Relaxed point defects in Ba2Sb2O7 (Imma)

Each is one defect in a periodic cell, named by the atoms that it adds and removes. Nearby atoms may have rearranged, and its site needn't be the most stable one. Unless it was free, the lattice is the bulk crystal's, which may come from another functional.

Sb in place of one O atom (Ba16O55Sb17, charge +3), loosely relaxed in r2SCAN:
88
Lattice="7.6886 0 -7.9891 7.6886 0 7.9891 7.6886 -10.6183 0" pbc="T T T"
O 11.574 -4.396 -6.363
Sb 13.334 -7.983 -6.189
Ba 9.623 -2.711 -5.975
O 7.692 -0.964 -5.646
O 11.53 -7.967 -5.272
O 13.92 -6.66 -4.834
O 14.031 -9.22 -4.613
O 16.724 -9.219 -4.608
O 9.2 -6.567 -4.568
Ba 11.55 -10.543 -3.971
Sb 7.69 -5.286 -3.987
Ba 11.557 -5.309 -4.016
Sb 15.374 -7.769 -3.907
Sb 7.69 -0.218 -3.926
O 13.715 -3.744 -3.466
O 9.201 -4.012 -3.424
O 6.143 -1.296 -3.378
O 9.239 -1.292 -3.375
O 11.5 -2.581 -2.693
O 15.376 -9.757 -2.354
O 7.691 -6.163 -2.3
Ba 9.632 -7.899 -2.088
Sb 5.765 -2.687 -1.984
Sb 9.614 -2.687 -1.983
Sb 13.4 -2.538 -1.949
O 11.693 -6.235 -1.683
O 11.556 -9.708 -1.585
O 19.2 -9.714 -1.591
Ba 13.383 -8.07 -1.455
Ba 17.379 -8.067 -1.463
O 15.379 -2.707 -1.302
O 7.689 -2.64 -1.252
O 5.359 -4.081 -0.641
O 10.021 -4.084 -0.643
O 13.078 -4.032 -0.642
O 5.375 -1.295 -0.578
O 10.006 -1.298 -0.573
O 2.354 -1.297 -0.489
O 13.027 -1.299 -0.486
Ba 15.38 -5.301 -0.069
Sb 11.563 -5.272 -0.045
Sb 3.865 -0.069 0.046
Sb 11.517 -0.069 0.044
Ba 7.691 -5.343 0.118
Ba 7.69 -0.083 0.076
O 10.092 -6.627 0.448
O 5.29 -6.623 0.451
O 10.029 -9.441 0.596
O 20.728 -9.433 0.584
O 13.034 -9.396 0.729
O 17.723 -9.395 0.723
O 13.056 -6.564 0.673
O 17.701 -6.566 0.668
O 7.691 -8.004 1.193
O 15.378 -7.961 1.206
O 11.49 -4.394 1.627
O 3.816 -0.941 1.722
O 11.569 -0.931 1.725
Sb 9.734 -7.983 1.801
Ba 5.748 -2.594 1.935
Ba 9.632 -2.586 1.948
Ba 13.448 -2.709 2.012
Sb 13.484 -7.95 2.06
Sb 17.274 -7.949 2.056
O 15.378 -4.466 2.27
O 7.692 -4.211 2.401
O 7.685 -0.909 2.454
O 11.538 -7.966 2.72
O 9.144 -6.661 3.157
O 13.878 -9.298 3.435
O 16.88 -9.301 3.43
O 13.87 -6.568 3.424
Ba 11.524 -10.546 4.011
Ba 11.512 -5.314 3.975
Sb 15.379 -10.554 4.081
Sb 7.69 -4.784 4.201
O 9.355 -3.748 4.525
O 13.866 -4.014 4.566
O 6.146 -1.078 4.772
O 9.235 -1.084 4.764
O 11.569 -2.58 5.293
O 15.384 -9.542 5.694
Ba 13.44 -7.902 5.906
Sb 9.669 -2.539 6.039
O 11.381 -6.237 6.306
O 9.992 -4.034 7.344
Sb 11.506 -5.274 7.943
Ba 7.69 -0.02 7.959

Sb in place of one O atom (Ba16O55Sb17, charge +5), loosely relaxed in r2SCAN:
88
Lattice="7.6886 0 -7.9891 7.6886 0 7.9891 7.6886 -10.6183 0" pbc="T T T"
O 11.613 -4.36 -6.324
Sb 13.161 -7.935 -6.099
Ba 9.664 -2.677 -6.011
O 7.642 -1.074 -5.664
O 11.454 -7.982 -5.166
O 16.914 -9.464 -4.94
O 14.091 -9.218 -4.762
O 13.884 -6.716 -4.623
Sb 15.6 -7.873 -4.354
Sb 7.689 -5.286 -3.976
Ba 11.456 -5.295 -3.988
Sb 7.716 -0.25 -4.001
Sb 15.271 -4.88 -3.761
O 9.19 -3.998 -3.38
O 13.691 -3.934 -3.359
O 9.224 -1.236 -3.305
O 6.193 -1.185 -3.249
O 15.509 -9.361 -2.744
O 11.512 -2.596 -2.707
O 15.352 -6.243 -2.454
O 7.707 -6.228 -2.328
Ba 9.652 -7.997 -2.199
Sb 5.782 -2.707 -1.975
Sb 9.622 -2.686 -1.958
Sb 13.404 -2.536 -1.948
O 11.723 -9.762 -1.726
O 19.163 -9.654 -1.624
Ba 13.404 -7.921 -1.618
O 11.575 -6.211 -1.642
Ba 17.379 -7.901 -1.471
O 15.372 -2.67 -1.307
O 7.702 -2.659 -1.233
O 5.39 -4.067 -0.608
O 10.038 -4.04 -0.588
O 13.059 -3.969 -0.594
O 2.362 -1.256 -0.614
O 5.417 -1.346 -0.565
O 9.999 -1.271 -0.593
O 13.048 -1.187 -0.595
Ba 15.383 -10.608 -0.123
Sb 3.934 -0.087 -0.083
Ba 7.725 -5.33 0.009
Sb 3.85 -5.233 -0.008
Sb 11.573 -5.242 -0.012
Ba 15.397 -5.235 0.029
Sb 11.498 -0.02 -0.002
Ba 15.372 -0.007 0.008
O 10.083 -9.401 0.247
O 13.032 -9.32 0.634
O 20.712 -9.337 0.588
O 5.356 -6.558 0.566
O 10.092 -6.56 0.587
O 17.72 -9.353 0.695
O 13.057 -6.54 0.658
O 17.762 -6.538 0.723
O 15.392 -7.947 1.16
O 7.893 -7.847 1.468
Sb 9.932 -8.156 1.63
O 3.832 -0.862 1.64
O 11.565 -0.945 1.639
O 11.472 -4.392 1.674
Ba 5.787 -2.592 1.921
Ba 9.6 -2.599 1.908
Sb 17.23 -7.956 2.042
Sb 13.529 -7.947 2.008
Ba 13.416 -2.733 1.974
O 15.402 -4.382 2.35
O 7.689 -0.842 2.266
O 7.745 -4.482 2.424
O 11.54 -7.963 2.725
O 13.884 -9.31 3.392
O 16.868 -9.334 3.403
O 13.869 -6.57 3.393
O 16.845 -6.587 3.405
Ba 11.567 -10.616 4.026
Ba 11.554 -5.309 4.005
Sb 7.691 -0.002 3.977
Ba 11.528 -0.027 3.956
O 13.857 -4.011 4.581
O 6.188 -1.274 4.575
O 9.209 -1.288 4.562
O 9.248 -4.008 4.657
O 11.565 -2.64 5.255
O 15.387 -9.716 5.652
Ba 13.475 -7.966 5.877
Sb 9.653 -2.582 6.01
O 11.512 -6.216 6.356
O 10.031 -3.997 7.384

Sb in place of one O atom (Ba16O55Sb17, charge +7), loosely relaxed in r2SCAN:
88
Lattice="7.6886 0 -7.9891 7.6886 0 7.9891 7.6886 -10.6183 0" pbc="T T T"
Ba 15.316 -10.579 -7.924
O 11.619 -4.401 -6.336
Sb 12.899 -7.972 -6.169
Ba 9.679 -2.734 -6.163
O 7.868 -1.03 -5.579
O 14.074 -9.358 -5.23
O 11.326 -8.035 -5.111
O 17.056 -8.97 -4.616
O 13.732 -6.888 -4.614
Sb 15.323 -8.048 -4.468
Sb 7.695 -5.262 -4.014
Ba 11.433 -5.243 -3.982
Sb 7.678 -0.422 -3.856
O 9.16 -3.88 -3.435
O 15.917 -6.585 -3.261
O 6.085 -1.25 -3.295
O 9.242 -1.061 -3.023
O 15.199 -9.335 -2.89
O 13.811 -4.324 -2.944
O 11.54 -2.656 -2.666
O 7.705 -6.173 -2.344
Ba 9.615 -7.96 -2.181
Sb 5.742 -2.743 -1.96
Sb 9.633 -2.714 -1.903
Sb 13.432 -2.57 -1.891
O 19.097 -9.752 -1.688
O 11.676 -9.624 -1.661
O 11.641 -6.132 -1.659
Ba 17.384 -8.025 -1.525
Ba 13.386 -7.845 -1.546
O 7.67 -2.645 -1.238
O 15.399 -2.638 -1.231
O 5.366 -4.109 -0.628
O 10.03 -4.071 -0.569
O 5.374 -1.304 -0.623
O 2.336 -1.174 -0.642
O 13.057 -1.166 -0.612
O 13.076 -3.903 -0.46
O 10.01 -1.349 -0.489
Ba 15.369 -10.617 -0.085
Ba 15.41 -5.267 -0.055
Sb 3.902 -0.031 -0.063
Ba 7.741 -5.328 -0.008
Sb 11.611 -5.213 0.009
Sb 11.478 -0.043 -0.021
O 20.595 -9.221 0.379
O 10.02 -9.412 0.459
O 10.205 -6.58 0.476
O 5.371 -6.525 0.604
O 17.692 -9.376 0.704
O 12.995 -9.288 0.664
O 17.755 -6.594 0.703
O 13.098 -6.507 0.683
O 15.369 -7.953 1.121
O 3.816 -0.883 1.619
Sb 10.093 -8.019 1.71
O 11.476 -4.395 1.714
O 11.653 -0.841 1.68
O 8.199 -7.413 1.767
Ba 5.765 -2.579 1.782
Ba 9.664 -2.558 1.942
Sb 17.155 -7.975 2.043
Sb 13.562 -7.93 2.03
Ba 13.449 -2.694 1.982
O 15.401 -4.418 2.265
O 7.674 -0.869 2.258
O 7.663 -4.341 2.36
O 11.665 -7.853 2.802
O 13.883 -9.341 3.39
O 16.796 -9.338 3.417
O 13.922 -6.571 3.405
O 16.84 -6.573 3.396
Ba 3.918 -0.08 3.994
Sb 7.669 -0.047 3.977
Ba 11.45 -0.028 4.04
Ba 11.609 -5.271 4.057
Sb 7.665 -4.824 4.125
O 13.872 -3.975 4.546
O 6.225 -1.487 4.512
O 9.187 -1.337 4.541
O 9.27 -4.043 4.726
O 11.536 -2.65 5.27
O 15.347 -9.799 5.672
Ba 13.458 -7.979 5.812
Sb 9.643 -2.552 6.038
O 11.469 -6.283 6.371
O 10.037 -3.989 7.384
Sb 11.513 -5.274 7.973

Sb in place of one O atom (Ba16O55Sb17, charge +2, atomic moments summing to 0.8 μB), loosely relaxed in r2SCAN:
88
Lattice="7.6886 0 -7.9891 7.6886 0 7.9891 7.6886 -10.6183 0" pbc="T T T"
Ba 15.391 -10.499 -7.815
O 12.932 -6.539 -7.431
O 11.554 -4.304 -6.379
Sb 13.162 -7.932 -6.106
Ba 9.614 -2.641 -6.034
O 7.509 -1.209 -5.637
O 11.421 -8.01 -5.192
O 16.677 -9.726 -4.874
O 13.958 -9.341 -4.676
O 13.726 -6.74 -4.578
Sb 15.567 -8 -4.483
Ba 11.522 -5.271 -4.069
Ba 19.186 -10.586 -3.984
Sb 7.671 -0.315 -3.972
Sb 7.709 -5.311 -3.949
O 9.213 -1.383 -3.376
O 9.226 -4.091 -3.334
O 13.815 -3.94 -3.335
O 6.124 -1.303 -3.287
O 11.543 -2.614 -2.715
O 15.422 -9.664 -2.505
O 7.699 -6.276 -2.305
O 15.34 -6.17 -2.251
Ba 9.702 -7.967 -2.18
Sb 5.762 -2.722 -1.952
Sb 9.633 -2.711 -1.973
Sb 13.45 -2.538 -1.96
O 11.731 -6.129 -1.774
O 11.673 -9.763 -1.717
O 19.116 -9.66 -1.654
Ba 13.464 -7.951 -1.733
Ba 17.243 -7.94 -1.511
O 15.381 -2.597 -1.251
O 7.694 -2.685 -1.237
O 5.361 -4.111 -0.631
O 10.048 -4.026 -0.591
O 10.006 -1.286 -0.619
O 2.341 -1.221 -0.589
O 13.07 -1.158 -0.621
O 13.047 -3.902 -0.536
O 5.377 -1.361 -0.543
Sb 11.599 -5.245 -0.102
Ba 7.687 -0.078 -0.061
Ba 7.68 -5.35 0.039
Ba 15.377 -5.167 0.049
Sb 3.92 -0.039 -0.048
Sb 11.494 -0.025 -0.024
O 10.138 -6.582 0.219
O 10.164 -9.308 0.407
O 13.096 -9.351 0.622
O 20.623 -9.334 0.562
O 13.074 -6.574 0.606
O 17.695 -9.376 0.685
O 17.715 -6.538 0.707
O 15.422 -7.955 1.145
O 7.435 -7.883 1.449
O 11.554 -0.964 1.62
Sb 10.092 -7.865 1.685
O 11.402 -4.555 1.662
O 3.819 -0.86 1.656
Sb 13.597 -7.954 1.991
Sb 17.242 -7.968 2.034
Ba 13.342 -2.805 2.032
Ba 5.749 -2.565 2.033
Ba 9.6 -2.621 1.969
O 7.642 -4.271 2.337
O 7.712 -0.873 2.335
O 15.413 -4.359 2.404
O 11.765 -7.964 2.758
O 13.945 -9.317 3.403
O 16.866 -9.328 3.414
O 13.929 -6.555 3.372
O 16.865 -6.594 3.404
Ba 11.551 -0.013 3.945
Sb 15.393 -10.604 4.028
Ba 11.563 -5.277 4.063
Sb 7.66 -5.032 4.135
O 13.858 -4.067 4.63
O 9.246 -3.929 4.632
O 6.168 -1.224 4.593
O 9.23 -1.229 4.595
O 11.55 -2.649 5.273
O 15.409 -9.708 5.721
Ba 13.446 -7.989 5.88
Sb 9.627 -2.558 6.019
O 11.432 -6.259 6.338
O 10.015 -3.984 7.377
Sb 11.489 -5.254 7.964

Sb in place of one O atom (Ba16O55Sb17, charge +4, atomic moments summing to 0.8 μB), loosely relaxed in r2SCAN:
88
Lattice="7.6886 0 -7.9891 7.6886 0 7.9891 7.6886 -10.6183 0" pbc="T T T"
Ba 15.379 -10.615 -7.98
O 11.604 -4.385 -6.338
Sb 13.307 -7.964 -6.198
Ba 9.628 -2.716 -6.008
O 7.69 -1.01 -5.64
O 11.526 -7.972 -5.269
O 13.908 -6.69 -4.764
O 14.027 -9.238 -4.642
O 16.732 -9.238 -4.642
O 9.19 -6.578 -4.56
Ba 11.534 -10.56 -3.971
Sb 15.379 -7.86 -3.985
Sb 7.69 -5.281 -3.985
Ba 11.518 -5.315 -4.004
Sb 7.691 -0.25 -3.94
O 9.196 -3.988 -3.428
O 13.757 -3.912 -3.352
O 6.145 -1.245 -3.316
O 9.236 -1.244 -3.314
O 11.516 -2.606 -2.707
O 15.379 -9.586 -2.475
O 7.69 -6.164 -2.303
Ba 9.605 -7.92 -2.082
Sb 5.759 -2.691 -1.972
Sb 9.621 -2.69 -1.971
Sb 13.415 -2.556 -1.942
O 11.656 -6.214 -1.663
O 11.586 -9.686 -1.602
O 19.173 -9.689 -1.602
Ba 13.362 -8.003 -1.456
Ba 17.397 -8.005 -1.456
O 15.379 -2.672 -1.266
O 7.69 -2.638 -1.251
O 5.36 -4.07 -0.631
O 10.02 -4.07 -0.631
O 13.068 -4.003 -0.592
O 17.69 -4.002 -0.591
O 5.367 -1.301 -0.567
O 10.015 -1.302 -0.566
O 13.036 -1.25 -0.544
O 2.346 -1.249 -0.546
Sb 3.828 -5.252 -0.023
Sb 11.552 -5.251 -0.024
Ba 15.379 -5.282 -0.043
Sb 3.87 -0.053 0.028
Ba 7.691 -0.061 -0.002
Sb 11.512 -0.055 0.029
Ba 7.69 -5.307 0.081
O 5.309 -6.589 0.471
O 10.071 -6.588 0.471
O 10.038 -9.397 0.559
O 20.721 -9.397 0.558
O 13.042 -9.378 0.71
O 17.717 -9.379 0.71
O 13.047 -6.548 0.689
O 17.71 -6.548 0.688
O 15.379 -7.952 1.198
O 7.691 -7.968 1.262
O 11.465 -4.382 1.651
O 3.795 -0.919 1.705
O 11.587 -0.918 1.707
Sb 9.763 -7.963 1.791
Ba 13.442 -2.716 1.983
Ba 5.751 -2.575 1.986
Ba 9.629 -2.573 1.99
Sb 13.494 -7.952 2.059
Sb 17.264 -7.952 2.059
O 15.378 -4.462 2.276
O 7.691 -4.239 2.406
O 7.689 -0.868 2.367
O 11.543 -7.972 2.72
O 9.161 -6.69 3.226
O 13.879 -9.309 3.435
O 16.877 -9.309 3.434
O 13.879 -6.578 3.43
Ba 11.534 -10.561 4.016
Sb 15.378 -10.588 4.04
Ba 11.55 -5.316 3.984
Sb 7.69 -4.897 4.153
O 13.872 -3.989 4.562
O 9.312 -3.913 4.638
O 6.163 -1.206 4.655
O 9.216 -1.207 4.654
O 11.553 -2.605 5.282
O 15.379 -9.642 5.687
Ba 13.464 -7.921 5.907
Sb 9.654 -2.556 6.047
O 11.412 -6.215 6.326

Sb in place of one O atom (Ba16O55Sb17, charge +6, atomic moments summing to 0.8 μB), loosely relaxed in r2SCAN:
88
Lattice="7.6886 0 -7.9891 7.6886 0 7.9891 7.6886 -10.6183 0" pbc="T T T"
Ba 7.654 -0.003 -7.95
O 11.615 -4.373 -6.317
Sb 12.978 -7.993 -6.248
Ba 9.656 -2.71 -6.062
O 7.739 -1.08 -5.62
O 11.377 -7.984 -5.154
O 14.066 -9.397 -4.868
O 17 -9.209 -4.771
O 9.157 -6.565 -4.574
Sb 15.434 -8.055 -4.406
O 14.101 -6.658 -4.009
Sb 7.681 -5.275 -3.999
Ba 11.508 -5.279 -3.975
Ba 11.6 -0.076 -3.954
Sb 7.66 -0.332 -3.927
O 9.185 -3.97 -3.424
O 6.116 -1.194 -3.23
O 9.219 -1.176 -3.208
O 13.897 -4.28 -2.926
O 15.413 -9.284 -2.767
O 11.541 -2.681 -2.701
O 7.671 -6.198 -2.335
Ba 9.605 -7.965 -2.181
Sb 5.742 -2.719 -1.963
Sb 9.615 -2.72 -1.951
Sb 13.447 -2.583 -1.915
O 11.698 -9.674 -1.699
O 19.034 -9.68 -1.672
O 11.596 -6.166 -1.632
Ba 13.368 -7.891 -1.544
Ba 17.365 -7.925 -1.467
O 7.674 -2.656 -1.248
O 15.384 -2.581 -1.193
O 13.026 -1.148 -0.683
O 5.352 -4.06 -0.608
O 10.012 -4.054 -0.582
O 17.687 -3.971 -0.58
O 5.379 -1.314 -0.582
O 9.976 -1.322 -0.568
O 2.347 -1.199 -0.639
O 13.041 -3.894 -0.458
Ba 15.37 -10.608 -0.114
Sb 3.901 -0.047 -0.076
Ba 7.708 -5.32 0.002
Sb 3.802 -5.219 -0.013
Sb 11.576 -5.207 0.011
Ba 15.367 -5.22 -0.024
Sb 11.453 -0.056 -0.049
O 10.043 -9.369 0.337
O 20.634 -9.335 0.398
O 5.303 -6.523 0.497
O 10.13 -6.533 0.554
O 17.708 -9.354 0.717
O 13.006 -9.308 0.659
O 13.06 -6.517 0.683
O 17.719 -6.533 0.723
O 15.366 -7.936 1.136
O 11.589 -0.903 1.633
O 3.773 -0.833 1.638
Sb 10.042 -8.062 1.678
O 8.06 -7.615 1.685
O 11.443 -4.376 1.705
Ba 9.59 -2.585 1.927
Ba 5.752 -2.548 1.85
Sb 17.171 -7.95 2.05
Sb 13.54 -7.939 2.026
Ba 13.415 -2.707 2.011
O 7.68 -0.83 2.25
O 15.379 -4.421 2.281
O 7.601 -4.355 2.376
O 11.619 -7.913 2.777
O 13.874 -9.334 3.392
O 16.812 -9.317 3.425
O 13.889 -6.571 3.4
Ba 11.539 -5.286 4.03
Sb 7.672 -0.029 3.978
Ba 11.467 -0.021 3.986
Sb 7.672 -5.014 4.095
O 8.91 -6.597 4.243
O 6.225 -1.451 4.51
O 13.866 -3.973 4.557
O 9.188 -1.301 4.552
O 9.19 -4.029 4.741
O 11.525 -2.646 5.268
O 15.327 -9.764 5.664
Ba 13.424 -7.966 5.807
Sb 9.614 -2.558 6.029
O 11.454 -6.211 6.36

Sb in place of one Ba atom (Ba15O56Sb17, charge +3), loosely relaxed in r2SCAN:
88
Lattice="7.6886 0 -7.9891 7.6886 0 7.9891 7.6886 -10.6183 0" pbc="T T T"
O 12.964 -6.642 -7.484
O 11.669 -4.347 -6.473
Sb 13.46 -7.968 -5.996
Ba 9.656 -2.683 -6.013
O 7.753 -0.878 -5.56
O 11.577 -7.972 -5.221
O 13.948 -9.332 -4.567
O 13.945 -6.6 -4.574
O 9.225 -6.612 -4.527
O 17.044 -9.225 -4.431
Ba 11.565 -5.314 -4.062
Sb 7.717 -5.316 -4.019
Sb 15.443 -10.573 -3.912
Sb 15.44 -5.361 -3.916
Ba 11.656 -0.129 -3.845
O 6.296 -3.808 -3.532
O 9.215 -4.045 -3.386
O 9.196 -1.235 -3.293
O 13.967 -4.355 -3.016
O 6.284 -0.952 -2.998
O 11.548 -2.757 -2.782
Sb 17.214 -7.97 -2.638
O 15.727 -9.299 -2.336
O 15.721 -6.638 -2.347
O 7.609 -6.216 -2.345
Ba 9.58 -7.968 -2.016
Sb 5.761 -2.667 -1.996
Sb 9.603 -2.703 -1.978
Sb 13.451 -2.652 -1.995
Ba 13.379 -7.967 -1.896
O 18.551 -9.283 -1.847
O 11.538 -9.78 -1.636
O 11.539 -6.159 -1.642
O 7.65 -2.749 -1.18
O 15.34 -2.574 -1.177
O 5.163 -4.484 -1.134
O 12.859 -0.848 -1.115
O 17.689 -4.076 -0.64
O 10.002 -1.244 -0.641
O 10.003 -4.014 -0.541
O 12.977 -3.823 -0.465
O 5.287 -1.503 -0.461
O 2.315 -1.307 -0.538
Ba 15.349 -10.6 -0.097
Ba 15.35 -5.346 -0.103
Ba 23.003 -10.611 0.018
Sb 19.101 -10.525 -0.048
Sb 19.102 -5.408 -0.047
Ba 7.624 -5.322 0.018
Sb 11.532 -5.273 0.04
Sb 3.843 -0.047 0.046
O 20.655 -9.294 0.506
O 10.004 -9.386 0.632
O 13.038 -9.35 0.589
O 10.004 -6.551 0.63
O 13.037 -6.588 0.588
O 17.659 -9.414 0.738
O 17.663 -6.519 0.742
O 7.719 -7.966 1.305
O 15.383 -7.968 1.276
O 11.661 -0.964 1.52
O 11.544 -4.426 1.74
O 3.855 -0.892 1.745
Sb 9.723 -7.969 1.948
Sb 13.476 -7.968 2
Sb 17.276 -7.97 2.049
Ba 13.529 -2.682 1.987
Ba 5.844 -2.633 2.003
Ba 9.65 -2.631 1.974
O 15.444 -4.461 2.273
O 7.756 -0.854 2.275
O 7.757 -4.441 2.424
O 11.577 -7.967 2.746
O 13.871 -9.365 3.386
O 13.872 -6.57 3.386
O 16.915 -9.324 3.466
O 9.355 -6.711 3.555
Ba 11.565 -0.003 3.931
Sb 7.718 0.001 3.972
Ba 11.655 -5.185 4.145
O 6.297 -1.503 4.462
O 9.214 -1.271 4.607
O 9.194 -4.081 4.694
O 11.548 -2.556 5.208
O 15.294 -9.715 5.645
Ba 13.347 -7.964 5.894
Sb 9.602 -2.616 6.012
O 10.853 -6.654 6.133

Sb in place of one Ba atom (Ba15O56Sb17, charge +1), loosely relaxed in r2SCAN:
88
Lattice="7.6886 0 -7.9891 7.6886 0 7.9891 7.6886 -10.6183 0" pbc="T T T"
O 13.03 -6.596 -7.365
O 11.615 -4.319 -6.377
Sb 13.458 -7.968 -5.973
Ba 9.627 -2.676 -6.031
O 7.694 -0.946 -5.61
O 11.569 -7.969 -5.158
O 13.915 -9.341 -4.568
O 16.912 -9.278 -4.603
O 13.914 -6.593 -4.568
O 9.187 -6.617 -4.499
Ba 11.524 -5.303 -4.047
Sb 15.385 -5.315 -3.977
Sb 7.697 -0.003 -3.977
Ba 11.591 -0.057 -3.894
O 6.223 -3.896 -3.482
O 9.184 -4.018 -3.388
O 9.18 -1.218 -3.31
O 13.911 -4.253 -3.157
O 6.222 -1.064 -3.157
Sb 17.082 -7.966 -2.83
O 11.539 -2.694 -2.753
O 15.636 -9.377 -2.436
O 15.635 -6.558 -2.435
O 7.578 -6.206 -2.338
Ba 9.536 -7.969 -2.047
Sb 9.606 -2.675 -1.974
Sb 13.463 -2.668 -1.982
Sb 5.775 -2.648 -1.982
Ba 13.387 -7.969 -1.941
O 11.53 -9.712 -1.67
O 11.53 -6.223 -1.672
O 19.003 -9.617 -1.607
O 7.682 -2.679 -1.203
O 15.371 -2.641 -1.203
O 5.334 -4.126 -0.728
O 13.025 -1.193 -0.724
O 10.026 -4.05 -0.594
O 17.703 -4.006 -0.576
O 2.337 -1.268 -0.593
O 10.015 -1.311 -0.575
O 13.037 -4 -0.548
O 5.35 -1.318 -0.547
Ba 15.441 -10.521 -0.087
Ba 15.44 -5.414 -0.085
Sb 19.18 -10.593 0.009
Ba 7.665 -5.31 0.005
Sb 11.545 -5.307 -0.003
Sb 19.178 -5.343 0.01
Sb 3.857 -0.012 -0.003
Ba 15.355 -0.007 0.003
O 10.012 -9.368 0.558
O 13.051 -9.34 0.578
O 20.721 -9.341 0.626
O 10.011 -6.569 0.557
O 13.051 -6.598 0.576
O 17.715 -9.433 0.818
O 17.713 -6.502 0.819
O 7.709 -7.967 1.249
O 15.386 -7.969 1.287
O 11.615 -0.997 1.613
O 11.514 -4.44 1.69
O 3.825 -0.879 1.69
Sb 9.668 -7.968 1.874
Ba 13.498 -2.724 1.873
Ba 5.808 -2.593 1.874
Sb 13.464 -7.968 1.997
Ba 9.626 -2.642 1.955
Sb 17.299 -7.968 2.067
O 15.424 -4.461 2.279
O 7.734 -0.855 2.279
O 7.694 -4.37 2.381
O 11.524 -7.971 2.696
O 13.841 -9.364 3.376
O 9.225 -6.657 3.384
O 13.84 -6.57 3.375
O 16.876 -9.319 3.49
Ba 11.525 -0.013 3.946
Sb 15.368 -5.311 3.978
Sb 7.679 -0.006 3.98
Ba 11.59 -5.258 4.096
O 6.224 -1.421 4.507
O 9.184 -1.3 4.599
O 9.179 -4.1 4.681
O 11.539 -2.623 5.236
O 15.267 -9.728 5.653
Ba 13.302 -7.968 6.047
Sb 9.606 -2.64 6.014
O 11.309 -6.322 6.383

Sb in place of one Ba atom (Ba15O56Sb17, charge +2, atomic moments summing to 0.9 μB), loosely relaxed in r2SCAN:
88
Lattice="7.6886 0 -7.9891 7.6886 0 7.9891 7.6886 -10.6183 0" pbc="T T T"
O 12.985 -6.63 -7.449
O 11.65 -4.349 -6.461
Sb 13.457 -7.968 -5.994
Ba 9.647 -2.685 -6.036
O 7.724 -0.919 -5.572
O 11.574 -7.969 -5.196
O 13.94 -9.335 -4.573
O 13.938 -6.596 -4.578
O 16.998 -9.264 -4.517
O 9.208 -6.615 -4.502
Ba 11.552 -5.309 -4.068
Sb 15.434 -10.586 -3.939
Sb 15.434 -5.349 -3.941
Ba 11.635 -0.109 -3.848
O 6.275 -3.828 -3.532
O 9.204 -4.038 -3.39
O 9.196 -1.234 -3.302
O 13.955 -4.332 -3.05
O 6.267 -0.983 -3.046
O 11.543 -2.745 -2.78
Sb 17.227 -7.966 -2.661
O 15.721 -9.333 -2.37
O 15.717 -6.603 -2.374
O 7.595 -6.203 -2.337
Ba 9.569 -7.968 -2.017
Sb 5.764 -2.662 -1.993
Sb 9.603 -2.697 -1.98
Sb 13.453 -2.657 -1.993
Ba 13.403 -7.969 -1.927
O 11.544 -9.756 -1.656
O 18.714 -9.39 -1.691
O 11.546 -6.18 -1.656
O 7.659 -2.729 -1.188
O 15.347 -2.591 -1.187
O 5.226 -4.369 -1.019
O 12.915 -0.95 -1.019
O 10.009 -4.032 -0.562
O 17.692 -4.045 -0.623
O 2.321 -1.286 -0.562
O 10.004 -1.273 -0.624
O 12.987 -3.873 -0.484
O 5.299 -1.445 -0.484
Ba 15.371 -10.573 -0.099
Ba 15.373 -5.365 -0.101
Sb 19.115 -10.525 -0.046
Sb 19.114 -5.41 -0.047
Ba 7.632 -5.316 0.024
Sb 11.534 -5.29 0.028
Sb 3.845 -0.028 0.027
Ba 15.322 -0.003 0.025
O 20.677 -9.307 0.543
O 10.005 -9.373 0.595
O 13.04 -9.346 0.585
O 10.006 -6.565 0.593
O 13.041 -6.59 0.585
O 17.663 -9.432 0.799
O 17.664 -6.511 0.793
O 7.712 -7.966 1.28
O 15.373 -7.969 1.291
O 11.654 -0.97 1.528
O 11.526 -4.442 1.731
O 3.837 -0.876 1.731
Sb 9.699 -7.968 1.926
Ba 9.647 -2.628 1.949
Sb 13.467 -7.968 2.001
Ba 13.51 -2.7 1.959
Ba 5.82 -2.616 1.961
Sb 17.273 -7.969 2.066
O 15.438 -4.465 2.272
O 7.748 -0.852 2.272
O 7.726 -4.395 2.416
O 11.56 -7.968 2.727
O 13.858 -9.366 3.39
O 13.858 -6.57 3.389
O 16.895 -9.318 3.491
O 9.31 -6.668 3.469
Ba 11.551 -0.009 3.92
Sb 15.392 -5.312 3.974
Sb 7.702 -0.007 3.974
Ba 11.632 -5.208 4.143
O 6.275 -1.49 4.458
O 9.204 -1.28 4.599
O 9.195 -4.085 4.69
O 11.544 -2.572 5.209
O 15.282 -9.733 5.653
Ba 13.349 -7.967 5.935
Sb 9.602 -2.621 6.01
O 11.02 -6.544 6.292
